Relaxed structures: R-3m Bi(01-12) on P4/mmm NbIr(101)

5 cells of Bi(01-12) on 8 of NbIr(101), with [01-1-1] along [10-1]; the film is strained by +0.9% and +0.1% in the plane and +0.1% along its normal. The learned potential PET-MAD placed the film on the substrate, for up to three pairs of terminations. DFT then relaxed up to 6 Å on each side of the interface, with the rest of the substrate held and the rest of the film rigid, and the same atoms of each slab alone.

The interface (Bi40Ir48Nb48), relaxed in r2SCAN+rVV10:
136
Lattice="0 4.7974 0 -22.8232 0 0 0 0 38.4" pbc="T T F"
Nb -19.97 0.374 7.391
Nb -17.117 0.374 7.391
Nb -14.264 0.374 7.391
Nb -11.411 0.374 7.391
Nb -8.558 0.374 7.391
Nb -5.705 0.374 7.391
Nb -2.852 0.374 7.391
Nb 0.001 0.374 7.391
Ir -21.392 2.772 7.583
Ir -18.539 2.772 7.583
Ir -15.686 2.772 7.583
Ir -12.834 2.772 7.583
Ir -9.981 2.772 7.583
Ir -7.128 2.772 7.583
Ir -4.275 2.772 7.583
Ir -1.422 2.772 7.583
Ir -21.397 0.454 9.612
Ir -18.544 0.454 9.612
Ir -15.691 0.454 9.612
Ir -12.838 0.454 9.612
Ir -9.985 0.454 9.612
Ir -7.132 0.454 9.612
Ir -4.279 0.454 9.612
Ir -1.427 0.454 9.612
Nb -19.971 2.817 9.835
Nb -17.118 2.817 9.835
Nb -14.265 2.817 9.835
Nb -11.412 2.817 9.835
Nb -8.56 2.817 9.835
Nb -5.707 2.817 9.835
Nb -2.854 2.817 9.835
Nb -0.001 2.817 9.835
Ir -21.397 2.107 12.056
Ir -18.544 2.107 12.056
Ir -15.691 2.107 12.056
Ir -12.838 2.107 12.056
Ir -9.985 2.107 12.056
Ir -7.132 2.107 12.056
Ir -4.279 2.107 12.056
Ir -1.426 2.107 12.056
Nb -19.97 4.505 12.056
Nb -17.117 4.505 12.056
Nb -14.264 4.505 12.056
Nb -11.412 4.505 12.056
Nb -8.559 4.505 12.056
Nb -5.706 4.505 12.056
Nb -2.853 4.505 12.056
Nb 0 4.505 12.056
Nb -19.97 1.404 14.35
Nb -17.117 1.404 14.35
Nb -14.264 1.404 14.35
Nb -11.412 1.404 14.35
Nb -8.559 1.404 14.35
Nb -5.706 1.404 14.35
Nb -2.853 1.404 14.35
Nb 0 1.404 14.35
Ir -21.397 3.803 14.35
Ir -18.544 3.803 14.35
Ir -15.691 3.803 14.35
Ir -12.838 3.803 14.35
Ir -9.985 3.803 14.35
Ir -7.132 3.803 14.35
Ir -4.279 3.803 14.35
Ir -1.426 3.803 14.35
Ir -21.404 0.644 16.647
Ir -15.69 0.646 16.642
Ir -7.135 0.649 16.647
Ir -1.423 0.642 16.645
Ir -18.535 0.668 16.633
Ir -12.85 0.663 16.637
Ir -9.973 0.657 16.641
Ir -4.285 0.674 16.631
Nb -19.982 3.045 16.646
Nb -11.407 3.048 16.64
Nb -2.842 3.048 16.65
Nb -17.113 3.04 16.67
Nb -14.271 3.027 16.656
Nb -8.552 3.025 16.656
Nb -5.713 3.044 16.663
Nb -0.004 3.009 16.653
Nb -19.922 0.054 18.849
Nb -11.424 0.079 18.817
Nb -5.701 0.03 18.886
Nb -2.904 0.036 18.863
Ir -21.393 2.34 18.94
Ir -15.685 2.342 18.939
Ir -7.136 2.348 18.947
Ir -18.56 2.428 18.905
Ir -12.818 2.398 18.926
Ir -9.995 2.369 18.924
Ir -4.268 2.45 18.894
Nb -14.284 4.748 18.875
Nb -8.536 4.725 18.883
Nb -0.004 4.695 18.865
Nb -17.108 4.789 18.89
Ir -1.427 2.321 18.951
Bi -22.771 1.317 21.333
Bi -11.357 3.451 21.291
Bi -18.22 1.164 21.426
Bi -4.43 1.172 21.415
Bi -13.728 1.287 21.407
Bi -8.944 1.323 21.379
Bi -20.429 3.507 21.386
Bi -15.896 3.631 21.433
Bi -6.758 3.631 21.444
Bi -2.182 3.573 21.408
Bi -21.971 3.961 24.725
Bi -12.846 3.963 24.73
Bi -19.699 1.145 24.79
Bi -15.141 1.144 24.803
Bi -10.572 1.151 24.76
Bi -6.01 1.171 24.799
Bi -1.436 1.151 24.781
Bi -17.416 3.947 24.775
Bi -8.281 3.971 24.761
Bi -3.725 3.975 24.756
Bi -19.721 1.528 27.978
Bi -15.156 1.528 27.978
Bi -10.592 1.528 27.978
Bi -6.027 1.528 27.978
Bi -1.462 1.528 27.978
Bi -22.003 3.576 27.953
Bi -17.439 3.576 27.953
Bi -12.874 3.576 27.953
Bi -8.309 3.576 27.953
Bi -3.745 3.576 27.953
Bi -19.729 1.099 31.049
Bi -15.164 1.099 31.049
Bi -10.599 1.099 31.049
Bi -6.035 1.099 31.049
Bi -1.47 1.099 31.049
Bi -22.01 3.886 31.001
Bi -17.445 3.886 31.001
Bi -12.881 3.886 31.001
Bi -8.316 3.886 31.001
Bi -3.751 3.886 31.001

The strained slab of R-3m Bi(01-12) alone (Bi40), relaxed in r2SCAN+rVV10:
40
Lattice="0 4.7974 0 -22.8232 0 0 0 0 23.04" pbc="T T F"
Bi -22.014 3.628 6.742
Bi -17.448 3.628 6.743
Bi -12.883 3.628 6.742
Bi -8.318 3.627 6.741
Bi -3.755 3.628 6.741
Bi -19.731 1.62 6.778
Bi -15.165 1.62 6.778
Bi -10.6 1.62 6.777
Bi -6.036 1.619 6.776
Bi -1.472 1.62 6.777
Bi -19.729 1.246 9.836
Bi -15.165 1.246 9.836
Bi -10.6 1.246 9.835
Bi -6.036 1.246 9.835
Bi -1.47 1.246 9.835
Bi -22.011 3.996 9.796
Bi -17.447 3.996 9.797
Bi -12.882 3.997 9.796
Bi -8.318 3.997 9.796
Bi -3.753 3.996 9.795
Bi -22.005 3.584 13.226
Bi -17.44 3.584 13.226
Bi -12.875 3.584 13.226
Bi -8.311 3.584 13.226
Bi -3.746 3.584 13.226
Bi -19.722 1.536 13.25
Bi -15.157 1.536 13.25
Bi -10.593 1.536 13.25
Bi -6.028 1.536 13.25
Bi -1.464 1.536 13.25
Bi -19.73 1.107 16.321
Bi -15.165 1.107 16.321
Bi -10.6 1.107 16.321
Bi -6.036 1.107 16.321
Bi -1.471 1.107 16.321
Bi -22.011 3.894 16.274
Bi -17.447 3.894 16.274
Bi -12.882 3.894 16.274
Bi -8.317 3.894 16.274
Bi -3.753 3.894 16.274
